Relaxed structures: P-3m1 La2O2Se(0001) on Fd-3m Ge(111)

1 cell of La2O2Se(0001) on 1 of Ge(111), with [1-210] along [10-1]; the film is strained by −1.8% and −1.8% in the plane and +1.6% along its normal. The learned potential PET-MAD placed the film on the substrate, for up to three pairs of terminations. DFT then relaxed up to 6 Å on each side of the interface, with the rest of the substrate held and the rest of the film rigid, and the same atoms of each slab alone.

The interface (14 Ge, 1 H, 6 La, 6 O and 3 Se atoms), relaxed in r2SCAN+rVV10:
30
Lattice="4.0008 0 0 -2.0004 3.4648 0 0 0 57.6" pbc="T T F"
H 2.011 1.156 6.929
Ge 2.009 1.157 8.471
Ge 0.008 2.312 9.25
Ge 0.007 2.311 11.695
Ge 0.007 0.001 12.517
Ge 0 0 14.966
Ge 2 1.155 15.783
Ge 2 1.155 18.233
Ge 0 2.31 19.049
Ge 0 2.31 21.499
Ge 0 0 22.316
Ge -1.992 3.46 24.768
Ge 2 1.155 25.555
Ge 2.005 1.151 28
Ge -0.002 2.31 28.643
O -0.015 2.318 30.528
La 2.004 1.152 31.352
Se 3.999 0 33.314
La -0.006 2.312 35.431
O 1.998 1.155 36.07
O -0.002 2.31 37.857
La 1.998 1.155 38.507
Se 3.998 0 40.597
La -0.002 2.31 42.688
O 1.998 1.155 43.337
O -0.002 2.31 45.125
La 1.998 1.155 45.774
Se 3.995 0.003 47.872
La -0.001 2.307 49.976
O 1.999 1.153 50.547

The strained slab of P-3m1 La2O2Se(0001) alone (6 La, 6 O and 3 Se atoms), relaxed in r2SCAN+rVV10:
15
Lattice="4.0008 0 0 -2.0004 3.4648 0 0 0 33.6" pbc="T T F"
O -0.009 2.312 6.866
La 1.991 1.158 7.452
Se 3.992 0.003 9.533
La -0.008 2.312 11.618
O 1.993 1.158 12.27
O -0.008 2.313 14.057
La 1.992 1.158 14.707
Se 3.993 0.003 16.797
La -0.008 2.313 18.887
O 1.993 1.158 19.537
O -0.008 2.313 21.325
La 1.992 1.158 21.974
Se 3.99 0.006 24.072
La -0.007 2.31 26.176
O 1.994 1.156 26.747
